Relaxed structures: P63/mmc NbSe2(0001) on R3m ZrCl2(0001)

1 cell of NbSe2(0001) on 1 of ZrCl2(0001), with [1-210] along [1-210]; the film is strained by −2.2% and −2.2% in the plane and +1.5% along its normal. The learned potential PET-MAD placed the film on the substrate, for up to three pairs of terminations. DFT then relaxed up to 6 Å on each side of the interface, with the rest of the substrate held and the rest of the film rigid, and the same atoms of each slab alone.

The interface (8 Cl, 2 Nb, 4 Se and 4 Zr atoms), relaxed in r2SCAN+rVV10:
18
Lattice="3.3889 0 0 -1.6944 2.9349 0 0 0 50.4" pbc="T T F"
Cl 1.695 0.977 7.413
Zr 3.388 0 9.13
Cl 1.695 0.978 10.844
Cl 0 0 13.867
Zr 0 1.957 15.581
Cl 0 0 17.295
Cl 0 1.957 20.342
Zr 1.694 0.978 22.055
Cl 0 1.957 23.77
Cl 1.703 0.978 26.785
Zr 0.009 0 28.5
Cl 1.704 0.978 30.198
Se 0.01 1.965 33.289
Nb 0.01 0.008 34.983
Se 0.006 1.967 36.66
Se 1.714 0.984 39.664
Nb 0.022 0.005 41.341
Se 1.716 0.981 43.039

The slab of R3m ZrCl2(0001) alone (8 Cl and 4 Zr atoms), relaxed in r2SCAN+rVV10:
12
Lattice="3.3889 0 0 -1.6944 2.9349 0 0 0 35.84" pbc="T T F"
Cl 1.695 0.977 6.511
Zr 3.388 0 8.229
Cl 1.695 0.978 9.942
Cl 0 0 12.966
Zr 0 1.957 14.68
Cl 0 0 16.394
Cl 0 1.957 19.44
Zr 1.694 0.978 21.154
Cl 0 1.957 22.868
Cl 1.695 0.979 25.892
Zr 0 0.002 27.609
Cl 1.693 0.978 29.329

The strained slab of P63/mmc NbSe2(0001) alone (2 Nb and 4 Se atoms), relaxed in r2SCAN+rVV10:
6
Lattice="3.3889 0 0 -1.6944 2.9349 0 0 0 23.04" pbc="T T F"
Se 0.025 1.961 6.671
Nb 0.028 0.005 8.369
Se 0.027 1.965 10.045
Se 1.717 0.984 12.994
Nb 0.026 0.004 14.672
Se 1.719 0.98 16.369
